Relaxed structures from a DFT study of Al on Pt's site in a stack of amorphous HfO2 between Pt(111) electrodes

They can include metastable forms and reference structures, such as a clean host or a free molecule. Learned potentials proposed many of the starting structures, and made any amorphous part.

A periodic cell (AlHf46O92Pt74), relaxed in r2SCAN:
213
Lattice="10.0476 0 0 0.3865 10.0402 0 -0.5314 -0.224 28.2501" pbc="T T T"
Pt 2.745 3.144 0.022
Pt 9.034 7.317 0.032
Pt 4.28 8.514 -0.002
Pt 7.061 9.321 0.026
Pt 9.792 9.936 0.003
Pt 4.578 1.192 0.146
Pt 6.266 6.42 0.1
Pt 5.397 3.795 0.152
Pt 3.572 5.854 0.189
Pt 8.963 1.481 2.244
Pt 9.769 4.149 2.19
Pt 6.254 0.83 2.278
Pt 1.567 2.089 2.347
Pt 7.038 3.508 2.296
Pt 7.806 6.133 2.286
Pt 0.473 6.783 2.323
Pt 5.86 8.139 2.258
Pt 8.557 8.84 2.273
Pt 3.492 0.072 2.37
Pt 4.255 2.781 2.433
Pt 2.377 4.779 2.394
Pt 3.144 7.485 2.396
Pt 1.208 9.448 2.362
Pt 5.072 5.466 2.459
Pt 7.819 0.33 4.52
Pt 5.874 2.351 4.542
Pt 8.596 3.037 4.507
Pt 7.43 7.69 4.534
Pt 5.487 9.681 4.507
Pt 0.428 1.042 4.603
Pt 3.12 1.687 4.623
Pt 1.198 3.76 4.61
Pt 6.65 5.028 4.601
Pt 9.348 5.696 4.587
Pt 10.098 8.364 4.62
Pt 3.897 4.401 4.696
Pt 1.954 6.402 4.718
Pt 4.695 7.055 4.666
Pt 2.707 9.032 4.679
Pt 4.751 1.197 6.727
Pt 7.45 1.885 6.746
Pt 8.227 4.592 6.817
Pt 7.07 9.249 6.789
Pt 1.988 0.58 6.883
Pt 0.055 2.621 6.891
Pt 2.743 3.284 6.866
Pt 5.51 3.924 6.861
Pt 6.265 6.591 6.877
Pt 8.979 7.281 6.874
Pt 4.337 8.609 6.857
Pt 9.745 9.946 6.887
Pt 3.581 5.956 7.016
Pt 0.85 5.284 7.068
Pt 1.575 7.951 7.093
Pt 4.357 2.674 8.973
Al 5.264 5.328 9.004
Pt 3.652 0.095 9.102
Pt 6.296 0.747 9.059
Pt 1.67 2.195 9.136
Pt 7.114 3.368 9.062
Pt 7.817 6.11 9.105
Pt 8.958 1.417 9.222
Pt 3.26 7.524 9.234
Pt 5.919 8.062 9.195
Pt 9.715 4.129 9.317
Pt 2.452 4.86 9.261
Pt 8.54 8.807 9.324
Pt 1.273 9.631 9.311
Pt 0.441 6.901 9.394
O 5.343 4.904 10.776
O 2.903 5.111 11.308
O 3.223 7.878 11.288
O 0.92 0.145 11.377
O 9.287 4.274 11.367
Hf 3.84 3.188 11.487
O 9.989 6.814 11.509
Hf 4.797 6.703 11.684
Hf 7.196 4.16 11.794
Hf 8.956 0.85 11.854
O 3.774 1.071 11.955
Hf 1.359 8.218 12.046
Hf 7.894 7.997 12.114
O 5.806 8.395 12.113
O 7.12 0.011 12.155
Hf 0.996 4.955 12.227
O 6.945 6.133 12.327
O 7.91 2.417 12.565
O 2.135 3.137 12.568
O 5.401 3.243 12.712
O 9.609 9.016 12.947
Hf 5.255 0.191 13.135
O 0.106 1.699 13.276
O 1.828 6.56 13.299
Hf 2.084 1.189 13.351
O 4.623 6.461 13.64
O 2.173 9.119 13.696
O 7.295 4.294 14.034
O 0.121 4.495 13.995
O 7.743 7.764 14.146
O 3.986 1.609 14.343
Hf 8.838 2.843 14.423
O 4.62 9.133 14.532
Hf 6.518 6.138 14.638
Hf 3.193 7.552 14.64
O 6.395 0.936 14.708
Hf 5.574 2.924 14.82
Hf 9.36 8.878 15.139
O 8.912 0.964 15.373
O 1.842 1.27 15.374
O 0.308 7.197 15.47
O 5.06 4.63 15.607
Hf 0.79 5.366 15.767
O 2.707 5.828 15.836
O 7.323 2.929 16.13
Hf 3.679 0.293 16.169
O 9.816 3.422 16.197
O 5.407 7.049 16.162
O 7.736 6.043 16.307
O 3.106 8.414 16.478
O 7.968 8.929 16.562
O 4.918 1.945 16.658
Hf 7.011 0.881 16.808
O 0.519 9.395 16.771
Hf 0.431 1.432 16.893
Hf 4.23 5.694 17.256
Hf 8.251 4.439 17.407
O 5.725 9.581 17.461
Hf 6.767 7.662 17.643
O 2.146 0.527 17.735
O 0.233 5.29 17.74
O 8.723 1.281 17.918
Hf 1.749 8.453 18.015
O 6.036 4.457 18.096
O 3.263 4.067 18.157
Hf 4.83 2.815 18.505
O 0.937 2.723 18.611
O 2.539 6.515 18.587
O 6.55 1.627 18.843
O 5.098 6.89 18.76
O 7.81 6.206 18.904
O 8.339 3.767 19.249
O 4.082 1.149 19.336
Hf 1.465 4.645 19.354
O 0.331 8.007 19.533
O 7.395 8.608 19.453
Hf 2.118 1.351 19.673
O 2.791 8.945 19.688
O 0.244 0.541 19.948
Hf 8.607 1.843 19.902
Hf 5.754 0.094 20.055
Hf 6.626 4.771 20.139
Hf 3.732 7.16 20.314
O 4.973 3.609 20.381
Hf 8.735 7.319 20.43
O 2.321 3.064 20.775
O 0.12 5.414 20.858
O 2.648 5.502 20.999
O 7.442 0.733 21.109
O 5.079 8.606 21.209
Hf 1.25 9.075 21.221
O 5.127 5.911 21.341
O 7.351 3.29 21.378
O 9.74 2.557 21.517
O 2.323 0.563 21.65
O 7.684 5.858 21.554
O 5.05 1.107 21.706
Hf 3.814 4.004 22.038
O 0.025 7.721 22.101
O 2.632 7.786 22.08
O 7.766 8.356 22.222
Hf 8.961 4.28 22.348
Hf 6.206 7.185 22.481
Hf 1.354 6.157 22.695
O 0.098 0.113 22.788
Hf 1.16 1.939 22.762
Hf 6.654 1.852 22.758
Hf 3.895 -0.103 22.898
O 0.964 4.098 23.05
O 3.012 2.6 23.341
O 5.505 3.594 23.258
O 3.046 5.272 23.702
O 9.406 5.785 23.677
Hf 9.175 8.875 23.748
O 5.171 8.329 23.827
O 8.064 3.191 23.918
O 7.813 0.635 23.975
O 5.171 0.945 24.108
O 6.305 6.066 24.123
O 2.495 0.039 24.365
O 0.892 7.584 24.597
O 0.702 2.326 24.776
Hf 2.309 3.814 24.923
Hf 6.153 4.306 25.1
O 8.068 7.768 25.155
Hf 8.891 1.756 25.356
O -0.345 -0.118 25.481
Hf 9.384 6.194 25.605
Hf 5.852 7.644 25.593
O 4.255 3.315 25.687
Hf 1.929 8.976 25.656
Hf 5.065 1.361 26.001
O 6.826 2.285 26.035
O 0.992 4.997 25.979
O 7.977 4.787 26.06
O 3.793 8.155 26.191
O 6.25 9.519 26.3
O 5.426 5.819 26.381
Pt -0.391 2.283 28.05
Pt 7.897 4.461 28.144
Pt 0.502 4.98 28.131
Pt 1.461 0.292 28.186
Pt 7.005 1.829 28.235
Pt 1.081 7.683 28.185
